Relaxed structures from a DFT study of these cases:
- a 2-atom Ni cluster on α-cristobalite SiO2(101) with 4.9 single silanols per nm²
- a single Ni adatom on α-cristobalite SiO2(101) with 4.9 single silanols per nm²
- a 3-atom Ni cluster on α-cristobalite SiO2(101) with 4.9 single silanols per nm²
- a 4-atom Ni cluster on α-cristobalite SiO2(101) with 4.9 single silanols per nm²
- a 5-atom Ni cluster on α-cristobalite SiO2(101) with 4.9 single silanols per nm²
- a 6-atom Ni cluster on α-cristobalite SiO2(101) with 4.9 single silanols per nm²

They can include metastable forms and reference structures, such as a clean host or a free molecule. Learned potentials proposed many of the starting structures, and made any amorphous part.

A slab (H16Ni5O64Si32, net moment 4 μB), relaxed in r2SCAN+rVV10 with the first 40 atoms held:
117
Lattice="12.8567 0 0 -2.0524 12.6918 0 0 0 26.8" pbc="T T F"
H 7.08 2.814 2
H 3.353 5.987 2
H -0.375 9.16 2
H 8.755 12.333 2
H 1.73 0.184 2.474
H 10.859 3.357 2.474
H 7.132 6.53 2.474
H 3.405 9.703 2.474
O 5.86 1.102 3.332
O 2.133 4.275 3.332
O 11.262 7.448 3.332
O 7.535 10.621 3.332
Si 6.589 2.542 3.355
Si 2.862 5.715 3.355
Si -0.866 8.888 3.355
Si 8.264 12.061 3.355
Si 2.254 0.294 3.843
O 9.267 0.518 3.774
Si 11.383 3.467 3.843
O 5.539 3.691 3.774
Si 7.656 6.64 3.843
O 1.812 6.864 3.774
Si 3.929 9.813 3.843
O 10.941 10.037 3.774
O 0 2.816 3.898
O 9.129 5.989 3.898
O 5.402 9.162 3.898
O 1.675 12.335 3.898
Si 5.232 0.017 4.345
O 2.383 1.84 4.29
Si 1.505 3.19 4.345
O 11.512 5.013 4.29
Si 10.634 6.363 4.345
O 7.785 8.186 4.29
Si 6.907 9.536 4.345
O 4.058 11.359 4.29
O 7.806 2.578 4.414
O 4.078 5.75 4.414
O 0.351 8.923 4.414
O 9.48 12.096 4.414
Si 1.653 8.065 4.848
Si 10.779 11.234 4.843
Si 9.108 1.718 4.858
O 10.409 2.677 4.865
Si 5.375 4.889 4.854
O 6.679 5.845 4.866
O 2.951 9.026 4.866
O -0.777 12.194 4.867
O 5.248 0.688 5.817
O 1.508 3.856 5.811
O 10.636 7.008 5.828
O 6.913 10.197 5.816
O 5.166 4.296 6.342
O 1.484 7.477 6.344
O 10.602 10.591 6.316
O 8.965 1.131 6.36
Si 4.636 0.481 7.291
Si 0.896 3.701 7.288
O 9.264 5.368 7.339
Si 10.02 6.793 7.305
O 5.562 8.549 7.33
Si 6.313 9.981 7.295
O 1.812 11.751 7.304
O 0.111 2.288 7.377
O -0.101 4.919 7.625
O 3.605 1.666 7.667
O 8.99 7.99 7.662
O 5.292 11.178 7.66
Si 5.729 4.503 7.85
Si 2.043 7.709 7.846
Si -1.678 10.874 7.799
Si 9.472 1.364 7.887
O 7.189 3.84 7.999
O -0.214 10.229 8.001
O -1.565 12.465 8.011
O 10.943 0.738 8.142
O 3.498 7.059 8.059
O 9.601 2.931 8.231
O 5.892 6.072 8.188
O 2.207 9.288 8.165
O 2.118 3.759 8.342
Si 1.313 10.611 8.328
O 5.818 0.498 8.389
Si 12.491 1.097 8.355
Si 8.699 4.264 8.388
O 11.214 6.866 8.394
Si 5.039 7.429 8.384
O 7.533 10.055 8.356
Si 3.381 2.841 8.766
Si -0.305 6.047 8.777
Si 8.798 9.145 8.777
O 10.147 10.1 8.809
Si 5.082 12.334 8.782
O 8.428 0.603 8.858
O 4.701 3.764 8.865
O 0.986 7.02 8.856
O -0.042 1.573 9.91
O 8.706 4.829 9.9
O 5.182 7.986 9.899
O 1.5 11.166 9.878
H 0.854 1.947 10.03
O 2.878 2.234 10.19
O -0.592 5.368 10.221
O 8.574 8.479 10.233
H 2.407 11.183 10.229
O 4.695 11.694 10.226
H 9.534 5.084 10.316
H 6.046 7.9 10.318
H 3.185 1.394 10.551
Ni 10.642 10.575 10.708
H 5.38 11.26 10.744
H 0.122 5.294 10.856
H 8.702 9.142 10.958
Ni -0.063 11.415 11.143
Ni 0.053 0.055 11.245
Ni 9.039 11.514 12.087
Ni -1.666 11.149 12.79

A slab (H16Ni5O64Si32, net moment 6 μB), relaxed in r2SCAN+rVV10 with the first 40 atoms held:
117
Lattice="12.8567 0 0 -2.0524 12.6918 0 0 0 26.8" pbc="T T F"
H 7.08 2.814 2
H 3.353 5.987 2
H -0.375 9.16 2
H 8.755 12.333 2
H 1.73 0.184 2.474
H 10.859 3.357 2.474
H 7.132 6.53 2.474
H 3.405 9.703 2.474
O 5.86 1.102 3.332
O 2.133 4.275 3.332
O 11.262 7.448 3.332
O 7.535 10.621 3.332
Si 6.589 2.542 3.355
Si 2.862 5.715 3.355
Si -0.866 8.888 3.355
Si 8.264 12.061 3.355
Si 2.254 0.294 3.843
O 9.267 0.518 3.774
Si 11.383 3.467 3.843
O 5.539 3.691 3.774
Si 7.656 6.64 3.843
O 1.812 6.864 3.774
Si 3.929 9.813 3.843
O 10.941 10.037 3.774
O 0 2.816 3.898
O 9.129 5.989 3.898
O 5.402 9.162 3.898
O 1.675 12.335 3.898
Si 5.232 0.017 4.345
O 2.383 1.84 4.29
Si 1.505 3.19 4.345
O 11.512 5.013 4.29
Si 10.634 6.363 4.345
O 7.785 8.186 4.29
Si 6.907 9.536 4.345
O 4.058 11.359 4.29
O 7.806 2.578 4.414
O 4.078 5.75 4.414
O 0.351 8.923 4.414
O 9.48 12.096 4.414
Si 9.104 1.719 4.853
O 10.409 2.672 4.865
Si 5.378 4.894 4.859
O 6.682 5.848 4.864
Si 1.646 8.066 4.851
O 2.955 9.015 4.866
Si 10.777 11.239 4.851
O -0.772 12.189 4.864
O 5.282 0.622 5.841
O 1.514 3.817 5.833
O 10.671 7.011 5.816
O 6.974 10.15 5.834
O 8.901 1.146 6.348
O 1.415 7.506 6.347
O 10.56 10.675 6.347
O 5.198 4.361 6.376
O 9.282 5.285 7.227
Si 4.673 0.337 7.304
O 0.184 2.089 7.304
Si 0.925 3.523 7.306
Si 10.039 6.714 7.262
O 5.572 8.451 7.274
Si 6.355 9.869 7.289
O 1.832 11.617 7.288
O 8.994 7.886 7.632
O 5.314 11.054 7.628
O 3.64 1.521 7.663
O -0.118 4.688 7.713
Si 9.454 1.309 7.863
Si 5.719 4.508 7.907
O 3.446 7.015 7.935
Si 1.965 7.646 7.863
Si -1.749 10.831 7.862
O 10.919 0.656 8
O -0.281 10.17 7.975
O 7.205 3.906 8.069
O 9.571 2.864 8.283
O 2.093 9.194 8.323
O -1.617 12.372 8.321
O 5.848 0.337 8.416
Si 12.434 1.055 8.404
O 2.138 3.534 8.373
Si 8.753 4.248 8.361
O 5.801 6.057 8.386
O 11.218 6.734 8.36
Si 4.944 7.418 8.351
O 7.507 9.875 8.423
Si 1.236 10.562 8.359
O 8.433 0.516 8.838
Si 3.447 2.686 8.77
O 4.731 3.645 8.846
Si -0.332 5.887 8.778
O 0.958 6.838 8.826
Si 8.837 9.018 8.775
O 10.097 10.024 8.835
Si 5.133 12.189 8.763
O 9.065 4.867 9.836
O 5.026 8.162 9.827
O 1.353 11.297 9.813
O 12.437 1.684 9.887
H 4.968 9.132 9.875
H 8.697 5.729 10.068
O 4.986 11.326 10.14
H 3.14 0.933 10.186
O 3.215 1.9 10.208
O 8.675 8.19 10.163
H 0.278 2.255 10.251
O -0.618 5.288 10.28
H 11.325 5.01 10.45
H 1.352 10.722 10.587
H 8.692 8.651 11.004
H 4.968 11.773 10.989
Ni 3.987 7.295 11.339
Ni 2.409 3.198 11.535
Ni 0.939 4.864 11.623
Ni 3.164 5.287 11.88
Ni 1.84 7.116 11.976

A slab (H16Ni5O64Si32, net moment 4 μB), relaxed in r2SCAN+rVV10 with the first 40 atoms held:
117
Lattice="12.8567 0 0 -2.0524 12.6918 0 0 0 26.8" pbc="T T F"
H 7.08 2.814 2
H 3.353 5.987 2
H -0.375 9.16 2
H 8.755 12.333 2
H 1.73 0.184 2.474
H 10.859 3.357 2.474
H 7.132 6.53 2.474
H 3.405 9.703 2.474
O 5.86 1.102 3.332
O 2.133 4.275 3.332
O 11.262 7.448 3.332
O 7.535 10.621 3.332
Si 6.589 2.542 3.355
Si 2.862 5.715 3.355
Si -0.866 8.888 3.355
Si 8.264 12.061 3.355
Si 2.254 0.294 3.843
O 9.267 0.518 3.774
Si 11.383 3.467 3.843
O 5.539 3.691 3.774
Si 7.656 6.64 3.843
O 1.812 6.864 3.774
Si 3.929 9.813 3.843
O 10.941 10.037 3.774
O 0 2.816 3.898
O 9.129 5.989 3.898
O 5.402 9.162 3.898
O 1.675 12.335 3.898
Si 5.232 0.017 4.345
O 2.383 1.84 4.29
Si 1.505 3.19 4.345
O 11.512 5.013 4.29
Si 10.634 6.363 4.345
O 7.785 8.186 4.29
Si 6.907 9.536 4.345
O 4.058 11.359 4.29
O 7.806 2.578 4.414
O 4.078 5.75 4.414
O 0.351 8.923 4.414
O 9.48 12.096 4.414
Si 5.375 4.892 4.848
Si 1.651 8.062 4.836
Si 10.779 11.241 4.846
Si 9.103 1.718 4.852
O 10.408 2.669 4.864
O 6.679 5.846 4.863
O 2.948 9.025 4.863
O -0.771 12.189 4.867
O 5.265 0.655 5.825
O 1.516 3.847 5.825
O 10.675 6.987 5.832
O 6.945 10.183 5.822
O 8.903 1.122 6.342
O 5.16 4.315 6.339
O 1.463 7.417 6.296
O 10.588 10.68 6.356
Si 4.686 0.449 7.308
O 0.159 2.2 7.288
Si 0.938 3.631 7.319
O 9.314 5.32 7.317
Si 10.1 6.732 7.32
O 5.571 8.493 7.266
Si 6.335 9.915 7.285
O 1.881 11.713 7.375
O 3.664 1.631 7.67
O 9.083 7.96 7.653
O 5.308 11.1 7.664
Si 5.758 4.497 7.833
O -0.013 4.829 7.787
Si 2.028 7.634 7.784
Si -1.684 10.894 7.844
Si 9.461 1.312 7.852
O 7.217 3.834 7.927
O 10.945 0.685 7.987
O 3.501 7.005 7.981
O -0.213 10.255 7.993
O 2.198 9.219 8.078
O 9.589 2.865 8.245
O 5.91 6.058 8.224
Si 12.456 1.112 8.341
Si 5.025 7.401 8.336
Si 1.333 10.543 8.331
O -1.571 12.445 8.264
O 5.895 0.493 8.378
O 2.145 3.597 8.393
Si 8.722 4.231 8.367
O 11.263 6.788 8.423
O 7.535 9.947 8.375
Si 3.465 2.781 8.796
O 0.99 6.953 8.813
Si 8.842 9.089 8.771
Si 5.109 12.265 8.77
O 8.48 0.499 8.855
O 4.76 3.743 8.857
O 10.156 10.098 8.868
Si -0.376 5.87 9.03
O 12.509 1.756 9.841
O 5.131 8.036 9.832
H 11.758 3.677 9.902
O 8.717 4.8 9.877
O 1.529 11 9.919
O 11.468 4.605 9.969
H 9.621 4.831 10.238
H 2.451 11.175 10.18
O 4.667 11.603 10.197
H 0.5 1.744 10.299
O 3.152 2.138 10.254
H 5.932 7.83 10.325
O 8.549 8.51 10.254
H 5.151 10.83 10.502
H 9.295 8.083 10.713
Ni 11.099 9.794 10.745
H 3.883 1.937 10.841
Ni 1.062 7.464 10.752
Ni 0.45 9.753 11.104
Ni -0.39 5.72 11.18
Ni -0.898 7.945 11.645

A slab (H16Ni5O64Si32, net moment 4 μB), relaxed in r2SCAN+rVV10 with the first 40 atoms held:
117
Lattice="12.8567 0 0 -2.0524 12.6918 0 0 0 26.8" pbc="T T F"
H 7.08 2.814 2
H 3.353 5.987 2
H -0.375 9.16 2
H 8.755 12.333 2
H 1.73 0.184 2.474
H 10.859 3.357 2.474
H 7.132 6.53 2.474
H 3.405 9.703 2.474
O 5.86 1.102 3.332
O 2.133 4.275 3.332
O 11.262 7.448 3.332
O 7.535 10.621 3.332
Si 6.589 2.542 3.355
Si 2.862 5.715 3.355
Si -0.866 8.888 3.355
Si 8.264 12.061 3.355
Si 2.254 0.294 3.843
O 9.267 0.518 3.774
Si 11.383 3.467 3.843
O 5.539 3.691 3.774
Si 7.656 6.64 3.843
O 1.812 6.864 3.774
Si 3.929 9.813 3.843
O 10.941 10.037 3.774
O 0 2.816 3.898
O 9.129 5.989 3.898
O 5.402 9.162 3.898
O 1.675 12.335 3.898
Si 5.232 0.017 4.345
O 2.383 1.84 4.29
Si 1.505 3.19 4.345
O 11.512 5.013 4.29
Si 10.634 6.363 4.345
O 7.785 8.186 4.29
Si 6.907 9.536 4.345
O 4.058 11.359 4.29
O 7.806 2.578 4.414
O 4.078 5.75 4.414
O 0.351 8.923 4.414
O 9.48 12.096 4.414
Si 9.106 1.718 4.848
Si 5.378 4.892 4.841
O 10.406 2.676 4.864
O 6.679 5.848 4.864
Si 1.646 8.064 4.853
O 2.953 9.016 4.863
Si 10.778 11.237 4.85
O -0.774 12.192 4.863
O 5.244 0.634 5.839
O 1.544 3.825 5.829
O 10.653 7.029 5.812
O 6.943 10.174 5.828
O 8.919 1.13 6.341
O 5.2 4.282 6.328
O 1.435 7.486 6.346
O 10.57 10.661 6.34
Si 4.637 0.428 7.32
O 0.115 2.165 7.26
Si 0.9 3.578 7.284
O 9.262 5.385 7.275
Si 10.025 6.814 7.277
O 5.388 8.647 7.282
Si 6.301 9.987 7.29
O 1.797 11.709 7.367
O -0.113 4.786 7.628
O 8.996 7.996 7.634
O 5.335 11.233 7.629
O 3.659 1.671 7.663
Si 9.466 1.361 7.848
Si 5.75 4.592 7.814
Si 1.948 7.678 7.87
Si 11.096 10.852 7.86
O 10.921 0.708 8.05
O 7.202 3.933 8.041
O 5.867 6.184 8.037
O 3.421 7.028 8.035
O -0.297 10.193 8.017
O 9.617 2.937 8.162
O -1.592 12.418 8.23
Si 8.748 4.276 8.323
Si 4.943 7.475 8.29
O 2.096 9.24 8.253
O 5.825 0.468 8.417
Si 12.46 1.085 8.359
O 2.065 3.584 8.41
O 11.217 6.822 8.363
O 7.439 9.911 8.427
Si 1.217 10.595 8.401
Si 3.421 2.8 8.796
O 4.671 3.882 8.821
Si -0.358 5.927 8.755
Si 8.794 9.099 8.82
O 10.043 10.127 8.838
Si 5.117 12.342 8.783
O 8.421 0.666 8.864
O 0.937 6.889 8.855
O -0.235 1.737 9.84
O 5.184 8.008 9.839
O 8.956 4.848 9.856
O 1.238 11.154 9.917
H 5.156 8.954 10.043
H 9.869 4.962 10.172
O -0.787 5.228 10.163
O 4.919 11.531 10.183
O 3.274 2.205 10.286
O 8.697 8.439 10.28
H 2.071 11.437 10.305
H 0.531 1.47 10.358
H -0.308 4.443 10.448
H 8.039 7.747 10.489
Ni 5.27 4.365 10.714
H 4.074 2.29 10.858
H 5.06 12.021 11
Ni 7.423 4.935 11.148
Ni 5.811 6.614 11.143
Ni 6.523 2.927 12.012
Ni 5.859 4.977 12.771

A slab (H16Ni5O64Si32, net moment 4 μB), relaxed in r2SCAN+rVV10 with the first 40 atoms held:
117
Lattice="12.8567 0 0 -2.0524 12.6918 0 0 0 26.8" pbc="T T F"
H 7.08 2.814 2
H 3.353 5.987 2
H -0.375 9.16 2
H 8.755 12.333 2
H 1.73 0.184 2.474
H 10.859 3.357 2.474
H 7.132 6.53 2.474
H 3.405 9.703 2.474
O 5.86 1.102 3.332
O 2.133 4.275 3.332
O 11.262 7.448 3.332
O 7.535 10.621 3.332
Si 6.589 2.542 3.355
Si 2.862 5.715 3.355
Si -0.866 8.888 3.355
Si 8.264 12.061 3.355
Si 2.254 0.294 3.843
O 9.267 0.518 3.774
Si 11.383 3.467 3.843
O 5.539 3.691 3.774
Si 7.656 6.64 3.843
O 1.812 6.864 3.774
Si 3.929 9.813 3.843
O 10.941 10.037 3.774
O 0 2.816 3.898
O 9.129 5.989 3.898
O 5.402 9.162 3.898
O 1.675 12.335 3.898
Si 5.232 0.017 4.345
O 2.383 1.84 4.29
Si 1.505 3.19 4.345
O 11.512 5.013 4.29
Si 10.634 6.363 4.345
O 7.785 8.186 4.29
Si 6.907 9.536 4.345
O 4.058 11.359 4.29
O 7.806 2.578 4.414
O 4.078 5.75 4.414
O 0.351 8.923 4.414
O 9.48 12.096 4.414
Si 9.105 1.719 4.847
Si 5.379 4.892 4.849
Si 1.65 8.064 4.844
O 10.408 2.674 4.863
O 6.678 5.85 4.864
O 2.952 9.021 4.865
Si 10.775 11.237 4.853
O -0.774 12.188 4.864
O 5.292 0.643 5.831
O 1.513 3.805 5.844
O 10.668 7.009 5.823
O 6.911 10.199 5.815
O 8.898 1.134 6.331
O 5.197 4.314 6.347
O 1.472 7.453 6.33
O 10.554 10.659 6.345
Si 4.635 0.45 7.285
O 0.128 2.159 7.348
Si 0.905 3.574 7.322
O 9.244 5.348 7.254
Si 10.029 6.761 7.28
O 5.541 8.563 7.311
Si 6.3 9.997 7.29
O 1.68 11.796 7.276
O 3.665 1.705 7.583
O 9.013 7.962 7.633
O -0.091 4.796 7.688
O 5.274 11.177 7.662
Si 9.428 1.339 7.847
Si 2.019 7.74 7.824
Si 5.743 4.535 7.855
Si 11.08 10.84 7.867
O 10.883 0.662 8.011
O 3.478 7.084 8.034
O -0.305 10.185 8.004
O 7.2 3.886 8.058
O 2.136 9.331 8.061
O 9.608 2.909 8.197
O 5.885 6.108 8.197
Si 5.012 7.449 8.344
Si 1.212 10.629 8.282
O -1.628 12.399 8.26
O 5.75 0.385 8.446
Si 12.398 1.061 8.396
O 2.093 3.596 8.425
Si 8.745 4.26 8.35
O 11.207 6.768 8.389
O 7.502 10.01 8.363
O 8.36 0.646 8.825
Si 3.454 2.792 8.758
Si -0.316 5.952 8.795
O 0.955 6.999 8.822
Si 8.774 9.103 8.761
Si 5.074 12.292 8.84
O 4.696 3.82 8.861
O 10.078 10.053 8.86
O 8.918 4.896 9.837
O 1.403 11.19 9.827
O 12.412 1.637 9.905
O 5.181 8.014 9.889
H 1.503 12.137 9.992
O 3.276 1.958 10.15
H 6.075 8.261 10.181
O 8.335 8.416 10.169
H 0.375 1.959 10.288
H 9.714 4.656 10.324
O -0.475 5.308 10.27
O 5.029 11.681 10.315
H 8.798 7.626 10.462
Ni 1.509 7.659 10.709
H 4.359 11.059 10.671
H 3.696 2.299 10.943
H -0.016 5.801 10.981
Ni 3.695 8.426 11.149
Ni 1.965 9.894 11.229
Ni 2.172 8.291 12.788
Ni 3.641 10.047 12.806

A slab (H16Ni5O64Si32, net moment 4 μB), relaxed in r2SCAN+rVV10 with the first 40 atoms held:
117
Lattice="12.8567 0 0 -2.0524 12.6918 0 0 0 26.8" pbc="T T F"
H 7.08 2.814 2
H 3.353 5.987 2
H -0.375 9.16 2
H 8.755 12.333 2
H 1.73 0.184 2.474
H 10.859 3.357 2.474
H 7.132 6.53 2.474
H 3.405 9.703 2.474
O 5.86 1.102 3.332
O 2.133 4.275 3.332
O 11.262 7.448 3.332
O 7.535 10.621 3.332
Si 6.589 2.542 3.355
Si 2.862 5.715 3.355
Si -0.866 8.888 3.355
Si 8.264 12.061 3.355
Si 2.254 0.294 3.843
O 9.267 0.518 3.774
Si 11.383 3.467 3.843
O 5.539 3.691 3.774
Si 7.656 6.64 3.843
O 1.812 6.864 3.774
Si 3.929 9.813 3.843
O 10.941 10.037 3.774
O 0 2.816 3.898
O 9.129 5.989 3.898
O 5.402 9.162 3.898
O 1.675 12.335 3.898
Si 5.232 0.017 4.345
O 2.383 1.84 4.29
Si 1.505 3.19 4.345
O 11.512 5.013 4.29
Si 10.634 6.363 4.345
O 7.785 8.186 4.29
Si 6.907 9.536 4.345
O 4.058 11.359 4.29
O 7.806 2.578 4.414
O 4.078 5.75 4.414
O 0.351 8.923 4.414
O 9.48 12.096 4.414
Si 1.645 8.068 4.819
Si 9.105 1.72 4.859
O 10.408 2.675 4.864
Si 5.375 4.892 4.856
O 6.682 5.846 4.865
O 2.952 9.015 4.864
Si 10.788 11.237 4.858
O -0.775 12.201 4.863
O 5.266 0.687 5.805
O 1.509 3.854 5.821
O 10.683 7.012 5.82
O 6.893 10.106 5.859
O 1.363 7.431 6.267
O 8.938 1.159 6.369
O 5.189 4.313 6.352
O 10.701 10.654 6.376
Si 4.683 0.391 7.272
O 0.222 2.115 7.262
Si 0.953 3.554 7.304
Si 10.188 6.766 7.328
O 1.92 11.631 7.253
O 9.445 5.335 7.391
Si 6.465 9.92 7.408
O 3.663 7.014 7.497
Si 2.182 7.606 7.638
O 3.614 1.526 7.673
O 5.814 8.485 7.693
O -0.114 4.672 7.789
O 9.158 7.928 7.751
O 5.41 11.087 7.788
Si 9.495 1.339 7.884
O 7.26 3.853 7.939
Si 5.759 4.461 7.861
Si -1.611 10.872 7.889
O 10.971 0.708 8.037
O 2.273 9.178 7.999
O -0.121 10.265 8.188
O 5.908 0.471 8.319
O 9.621 2.892 8.311
O 11.474 6.85 8.324
O 7.785 10.106 8.33
O -1.54 12.424 8.278
Si 12.5 1.09 8.377
O 2.18 3.606 8.355
Si 8.761 4.255 8.374
O 5.874 5.984 8.36
Si 1.487 10.534 8.375
Si 4.961 7.328 8.453
O 1.344 6.659 8.689
Si 3.447 2.701 8.776
O 4.787 3.603 8.835
Si -0.125 5.945 8.79
Si 8.964 9.121 8.833
Si 5.135 12.307 8.809
O 8.483 0.574 8.887
O 10.327 10.008 8.904
O 1.853 11.202 9.829
O -0.247 1.743 9.856
O 8.843 4.944 9.855
O 4.482 7.625 9.936
Ni -0.272 9.03 9.978
H 2.798 11.344 10.046
H 0.635 1.818 10.24
O 3.044 2.082 10.224
O 8.636 8.527 10.295
O 4.643 11.789 10.272
O -0.265 5.49 10.364
Ni 2.379 7.315 10.402
H 8.619 7.573 10.401
H 3.542 1.336 10.566
H 8.37 4.518 10.574
H 11.891 4.867 10.591
H 5.012 11.009 10.708
Ni 3.82 8.819 11.215
Ni 1.589 9.317 11.173
Ni 0.327 7.384 11.38
H 3.047 9.718 12.179

A slab (H16Ni5O64Si32, net moment 2 μB), relaxed in PBEsol with the first 40 atoms held:
117
Lattice="12.8567 0 0 -2.0524 12.6918 0 0 0 26.8" pbc="T T F"
H 7.08 2.814 2
H 3.353 5.987 2
H -0.375 9.16 2
H 8.755 12.333 2
H 1.73 0.184 2.474
H 10.859 3.357 2.474
H 7.132 6.53 2.474
H 3.405 9.703 2.474
O 5.86 1.102 3.332
O 2.133 4.275 3.332
O 11.262 7.448 3.332
O 7.535 10.621 3.332
Si 6.589 2.542 3.355
Si 2.862 5.715 3.355
Si -0.866 8.888 3.355
Si 8.264 12.061 3.355
Si 2.254 0.294 3.843
O 9.267 0.518 3.774
Si 11.383 3.467 3.843
O 5.539 3.691 3.774
Si 7.656 6.64 3.843
O 1.812 6.864 3.774
Si 3.929 9.813 3.843
O 10.941 10.037 3.774
O 0 2.816 3.898
O 9.129 5.989 3.898
O 5.402 9.162 3.898
O 1.675 12.335 3.898
Si 5.232 0.017 4.345
O 2.383 1.84 4.29
Si 1.505 3.19 4.345
O 11.512 5.013 4.29
Si 10.634 6.363 4.345
O 7.785 8.186 4.29
Si 6.907 9.536 4.345
O 4.058 11.359 4.29
O 7.806 2.578 4.414
O 4.078 5.75 4.414
O 0.351 8.923 4.414
O 9.48 12.096 4.414
Si 1.651 8.07 4.848
Si 9.11 1.719 4.871
O 10.414 2.678 4.88
Si 5.374 4.889 4.865
O 6.684 5.846 4.883
O 2.966 9.016 4.885
Si 10.781 11.24 4.864
O -0.762 12.185 4.882
O 5.25 0.654 5.84
O 1.565 3.854 5.809
O 10.722 6.96 5.86
O 6.927 10.082 5.874
O 1.385 7.532 6.35
O 8.948 1.161 6.39
O 5.142 4.328 6.372
O 10.557 10.696 6.379
O 0.246 2.026 7.19
Si 4.701 0.403 7.347
Si 1.008 3.459 7.271
O 9.3 5.264 7.272
Si 10.133 6.649 7.337
O 1.951 11.618 7.35
Si 6.413 9.857 7.39
O 5.657 8.435 7.569
O -0.069 4.62 7.67
O 9.139 7.864 7.738
O 5.375 11.042 7.745
O 3.64 1.524 7.792
O 3.478 6.988 7.818
Si 2.006 7.657 7.837
Si 9.505 1.33 7.916
O 7.224 3.803 7.922
Si 5.738 4.423 7.877
O -0.214 10.167 7.926
Si -1.69 10.844 7.88
O 10.988 0.702 8.079
O 2.202 3.476 8.335
O 5.946 0.429 8.392
Si 12.529 1.09 8.397
O 9.603 2.878 8.383
Si 8.717 4.232 8.392
O 5.834 5.966 8.407
O 2.155 9.186 8.375
O 7.658 9.937 8.428
Si 1.291 10.564 8.369
O -1.548 12.378 8.381
O 11.281 6.566 8.496
Si 4.924 7.301 8.465
Si -0.188 5.779 8.783
O 1.012 6.859 8.83
Si 8.942 9.032 8.839
Si 5.17 12.23 8.827
O 8.519 0.507 8.907
O 4.82 3.553 8.914
O 10.229 10.016 8.917
Si 3.411 2.596 9.069
O -0.205 1.867 9.826
O 8.804 4.853 9.889
O 1.321 11.285 9.853
H 8.577 5.787 10.044
O 4.775 7.866 10.035
H 3.341 0.462 10.148
H 0.705 2.115 10.183
H 4.703 8.836 10.156
O 3.591 1.402 10.338
O -0.06 5.098 10.297
O 8.699 8.248 10.251
O 4.924 11.466 10.255
H -0.428 4.192 10.385
Ni 4.105 4.472 10.502
H 0.944 10.782 10.592
Ni 1.89 5.029 10.892
H 8.45 8.759 11.035
H 4.569 12.001 10.982
Ni 3.771 6.592 11.134
Ni 2.639 2.853 11.181
Ni 3.372 4.846 12.537

A slab (H16Ni5O64Si32, net moment 4 μB), relaxed in rev-vdW-DF2 with the first 40 atoms held:
117
Lattice="12.8567 0 0 -2.0524 12.6918 0 0 0 26.8" pbc="T T F"
H 7.08 2.814 2
H 3.353 5.987 2
H -0.375 9.16 2
H 8.755 12.333 2
H 1.73 0.184 2.474
H 10.859 3.357 2.474
H 7.132 6.53 2.474
H 3.405 9.703 2.474
O 5.86 1.102 3.332
O 2.133 4.275 3.332
O 11.262 7.448 3.332
O 7.535 10.621 3.332
Si 6.589 2.542 3.355
Si 2.862 5.715 3.355
Si -0.866 8.888 3.355
Si 8.264 12.061 3.355
Si 2.254 0.294 3.843
O 9.267 0.518 3.774
Si 11.383 3.467 3.843
O 5.539 3.691 3.774
Si 7.656 6.64 3.843
O 1.812 6.864 3.774
Si 3.929 9.813 3.843
O 10.941 10.037 3.774
O 0 2.816 3.898
O 9.129 5.989 3.898
O 5.402 9.162 3.898
O 1.675 12.335 3.898
Si 5.232 0.017 4.345
O 2.383 1.84 4.29
Si 1.505 3.19 4.345
O 11.512 5.013 4.29
Si 10.634 6.363 4.345
O 7.785 8.186 4.29
Si 6.907 9.536 4.345
O 4.058 11.359 4.29
O 7.806 2.578 4.414
O 4.078 5.75 4.414
O 0.351 8.923 4.414
O 9.48 12.096 4.414
Si 1.649 8.068 4.85
Si 9.105 1.716 4.873
O 10.416 2.674 4.891
Si 5.373 4.885 4.878
O 6.685 5.847 4.892
O 2.967 9.016 4.895
Si 10.779 11.234 4.868
O -0.765 12.188 4.892
O 5.27 0.656 5.843
O 1.538 3.842 5.828
O 10.705 6.969 5.861
O 6.947 10.126 5.861
O 1.372 7.506 6.342
O 8.907 1.134 6.38
O 5.141 4.315 6.381
O 10.557 10.64 6.366
O 0.196 2.063 7.248
Si 4.665 0.406 7.332
Si 0.946 3.507 7.297
O 9.301 5.249 7.284
Si 10.098 6.662 7.335
O 1.856 11.645 7.293
O 5.661 8.402 7.436
Si 6.39 9.856 7.355
O -0.127 4.676 7.688
O 9.06 7.858 7.713
O 5.306 11.008 7.713
O 3.635 1.565 7.752
O 3.472 6.946 7.807
Si 2.009 7.65 7.822
Si 9.477 1.289 7.903
Si 5.71 4.379 7.911
O -0.216 10.113 7.948
Si -1.691 10.796 7.87
O 10.954 0.629 8.027
O 7.215 3.775 7.951
O 2.203 9.197 8.312
Si 1.297 10.554 8.347
O -1.539 12.35 8.309
O 5.871 0.369 8.433
Si 12.488 1.029 8.381
O 9.61 2.84 8.365
O 2.124 3.57 8.399
Si 8.719 4.199 8.395
O 5.819 5.939 8.421
Si 4.947 7.293 8.376
O 7.597 9.924 8.442
O 11.246 6.64 8.501
Si -0.228 5.843 8.811
O 1.003 6.891 8.834
Si 8.897 9.021 8.834
Si 5.128 12.186 8.82
O 8.47 0.478 8.893
O 4.779 3.526 8.913
O 10.19 10.001 8.904
Si 3.368 2.675 8.984
O 1.375 11.268 9.835
O 12.567 1.706 9.867
O 8.846 4.803 9.903
O 4.796 7.875 9.941
O 2.712 1.532 10.124
H 8.565 5.717 10.085
H 4.788 8.844 10.08
H 3.051 0.605 10.159
O 8.67 8.228 10.249
O 4.937 11.378 10.24
H 0.608 1.723 10.261
O -0.126 5.2 10.341
H -0.609 4.368 10.506
H 1.46 10.682 10.605
H 8.679 8.727 11.079
H 4.945 11.891 11.063
Ni 1.818 5.194 11.236
Ni 3.534 6.873 11.171
Ni 2.927 3.104 11.268
Ni 3.734 4.929 12.342
Ni 2.291 6.593 13
